Relaxed point defects in ZrSiCu2S5 (C2)

Each is one defect in a periodic cell, named by the atoms that it adds and removes. Nearby atoms may have rearranged, and its site needn't be the most stable one. Unless it was free, the lattice is the bulk crystal's, which may come from another functional.

P in place of one S atom (Cu16PS39Si8Zr8, charge -1), loosely relaxed in r2SCAN:
72
Lattice="-7.7676 -2.6783 -7.4708 9.2335 -8.0348 -0.0614 -1.4659 -10.7131 7.5322" pbc="T T T"
Si -0.747 -8.086 -6.022
S 0.955 -9.314 -5.699
Zr -6.314 -5.251 -5.226
S -4.657 -6.898 -4.855
Cu -2.903 -10.716 -4.662
Cu -2.896 -5.434 -4.712
S -1.012 -6.719 -4.384
S -1.035 -12.063 -4.315
S 2.513 -12.073 -3.165
S 2.475 -6.726 -3.226
S -6.723 -9.396 -3.149
Cu 4.443 -10.773 -2.828
Cu -4.869 -8.029 -2.836
S -3.11 -9.511 -2.658
S -3.099 -4.302 -2.705
Zr -1.468 -13.286 -2.21
Zr -1.415 -7.911 -2.234
Zr -1.718 -2.438 -2.227
S 0.516 -14.655 -1.851
S 0.506 -9.323 -1.908
S 0.344 -3.807 -1.892
Si 2.299 -8.151 -1.554
Si 2.214 -13.419 -1.509
Si -7.004 -10.745 -1.489
S -5.303 -11.952 -1.088
P 4.022 -9.382 -1.126
S -5.324 -6.607 -1.082
Cu -3.573 -16.04 -0.692
Cu -3.473 -10.597 -0.69
Cu 5.781 -8.028 -0.747
Cu -3.495 -5.247 -0.68
S -1.841 -17.437 -0.122
S -1.816 -12.074 -0.081
S 7.535 -9.359 -0.054
S -1.814 -6.716 -0.092
S 1.765 -6.741 0.038
S 1.822 -17.418 0.068
S 1.823 -12.09 0.141
S -7.401 -14.741 0.186
Cu 3.444 -5.331 0.65
Cu 3.509 -15.976 0.679
Cu -5.717 -13.275 0.732
Cu 3.487 -10.587 0.693
S -3.916 -14.661 1.124
S 5.351 -11.963 1.098
S 5.325 -6.622 1.055
S -3.895 -9.293 1.156
Si -2.223 -13.446 1.537
Si 7.043 -10.748 1.507
Si -2.189 -8.078 1.525
S -0.539 -14.692 1.883
S -0.491 -9.308 1.871
S -0.509 -3.971 1.916
Zr 1.459 -18.64 2.206
Zr 1.431 -13.302 2.247
Zr 1.503 -7.929 2.185
S 3.138 -14.89 2.643
S -6.124 -12.241 2.709
S 3.137 -9.558 2.695
Cu 4.885 -13.396 2.83
Cu -4.382 -10.743 2.896
S 6.739 -14.754 3.112
S -2.503 -12.062 3.167
S 1.032 -12.05 4.355
Cu 2.872 -16.107 4.608
Cu 2.929 -10.743 4.681
S 4.653 -17.576 4.831
S 4.653 -12.249 4.841
Zr 6.335 -15.979 5.232
S -0.92 -9.322 5.654
Si 0.649 -13.411 5.996
S 2.338 -14.672 6.356

P in place of one S atom (Cu16PS39Si8Zr8, charge +1, atomic moments summing to 1.5 μB), relaxed in r2SCAN:
72
Lattice="-7.7676 -2.6783 -7.4708 9.2335 -8.0348 -0.0614 -1.4659 -10.7131 7.5322" pbc="T T T"
Si -0.744 -8.096 -6.03
S 0.951 -9.334 -5.701
Zr -6.313 -5.253 -5.239
S -4.645 -6.874 -4.825
Cu -2.909 -5.381 -4.658
Cu -2.898 -10.722 -4.6
S -1.011 -12.061 -4.357
S -1.035 -6.719 -4.403
S 2.524 -12.052 -3.176
S 2.447 -6.682 -3.208
S -6.743 -9.389 -3.117
Cu 4.41 -10.704 -2.891
Cu -4.868 -8.037 -2.826
S -3.105 -4.229 -2.656
S -3.139 -9.543 -2.628
Zr -1.476 -7.903 -2.252
Zr -1.438 -13.273 -2.231
Zr -1.447 -2.586 -2.248
S 0.47 -9.305 -1.893
S 0.514 -3.966 -1.878
S 0.537 -14.643 -1.847
Si 2.178 -8.064 -1.551
Si 2.23 -13.406 -1.517
Si -7.04 -10.75 -1.47
P 3.946 -9.344 -1.168
S -5.333 -11.969 -1.098
S -5.323 -6.612 -1.078
Cu -3.522 -15.985 -0.679
Cu -3.517 -10.63 -0.665
Cu 5.723 -8.012 -0.717
Cu -3.498 -5.279 -0.673
S 7.458 -9.426 -0.151
S -1.832 -17.462 -0.144
S -1.81 -12.071 -0.097
S -1.802 -6.719 -0.093
S 1.814 -17.434 0.107
S 1.847 -12.041 0.113
S 1.79 -6.708 0.104
S -7.417 -14.759 0.159
Cu 3.507 -15.973 0.684
Cu -5.721 -13.29 0.721
Cu 3.58 -10.597 0.65
Cu 3.499 -5.284 0.686
S -3.92 -14.65 1.137
S 5.359 -11.986 1.099
S 5.311 -6.643 1.096
S -3.914 -9.296 1.152
Si -2.213 -13.438 1.52
Si 7.056 -10.768 1.491
Si -2.205 -8.085 1.522
S -0.532 -14.694 1.852
S -0.517 -9.33 1.87
S -0.498 -3.984 1.896
Zr 1.428 -18.642 2.232
Zr 1.416 -13.29 2.225
Zr 1.436 -7.928 2.223
S 3.116 -14.881 2.645
S 3.139 -9.538 2.637
S -6.097 -12.216 2.693
Cu 4.87 -13.4 2.849
Cu -4.368 -10.715 2.904
S 6.726 -14.762 3.115
S -2.496 -12.076 3.17
S 1.037 -12.079 4.355
Cu 2.873 -16.08 4.619
Cu 2.905 -10.711 4.627
S 4.584 -17.614 4.845
S 4.646 -12.21 4.832
Zr 6.305 -16.005 5.215
S -0.954 -9.331 5.66
Si 0.743 -13.442 6.004
S 2.436 -14.666 6.387

P in place of one S atom (Cu16PS39Si8Zr8, atomic moments summing to 0.6 μB), loosely relaxed in r2SCAN:
72
Lattice="-7.7676 -2.6783 -7.4708 9.2335 -8.0348 -0.0614 -1.4659 -10.7131 7.5322" pbc="T T T"
Si -0.811 -8.326 -6.032
S 0.878 -9.491 -5.66
Zr -6.324 -5.258 -5.219
S -4.634 -6.87 -4.809
Cu -2.961 -10.788 -4.659
Cu -2.848 -5.427 -4.69
S -0.983 -6.831 -4.423
S -1.064 -12.09 -4.31
S 2.527 -12.083 -3.136
S 2.461 -6.655 -3.126
S -6.764 -9.372 -3.041
Cu -4.858 -8.081 -2.831
S -3.101 -9.551 -2.686
S -3.012 -4.275 -2.677
Cu 4.429 -11.065 -2.375
Zr -1.421 -13.333 -2.185
Zr -1.424 -7.954 -2.218
Zr -1.476 -2.531 -2.203
S 0.518 -9.36 -1.86
S 0.556 -14.726 -1.793
S 0.509 -3.893 -1.799
Si 2.17 -8.058 -1.565
Si 2.239 -13.467 -1.488
Si -6.951 -10.823 -1.449
S -5.208 -12.028 -1.225
S 3.924 -9.247 -1.203
S -5.269 -6.616 -1.089
Cu 5.78 -7.94 -0.801
Cu -3.399 -10.661 -0.718
Cu -3.47 -5.236 -0.666
Cu -3.478 -16.021 -0.576
S 7.411 -9.395 -0.112
S -1.734 -6.668 -0.117
S -1.746 -17.555 -0.042
S -1.754 -12.124 -0.042
S 1.845 -12.107 0.133
S 1.775 -6.76 0.118
S -7.372 -14.72 0.227
P 2.169 -17.679 0.412
Cu 3.614 -15.971 0.642
Cu 3.557 -10.627 0.574
Cu -5.799 -13.108 0.687
Cu 3.399 -5.262 0.684
S 5.184 -6.685 1.039
S 5.332 -11.995 1.118
S -3.762 -9.251 1.076
S -3.994 -14.607 1.168
Si 7.012 -10.76 1.508
Si -2.089 -8.047 1.506
Si -2.273 -13.45 1.578
S 2.649 -19.22 1.833
S -0.403 -9.288 1.869
S -0.526 -3.96 1.924
Zr 0.235 -17.888 2.045
S -0.55 -14.7 1.976
Zr 1.472 -13.317 2.269
Zr 1.541 -7.889 2.3
S 3.157 -14.91 2.642
S 3.12 -9.631 2.594
Cu -4.484 -10.597 2.783
Cu 4.909 -13.444 2.866
S 6.79 -14.766 3.119
S -2.666 -12.047 3.17
S 1.032 -12.084 4.374
Cu 2.972 -10.853 4.561
Cu 2.898 -16.06 4.651
S 4.63 -17.564 4.767
S 4.715 -12.313 4.891
Zr 6.377 -16.038 5.213
S -0.895 -9.377 5.633
Si 0.765 -13.406 6.06
S 2.45 -14.654 6.416
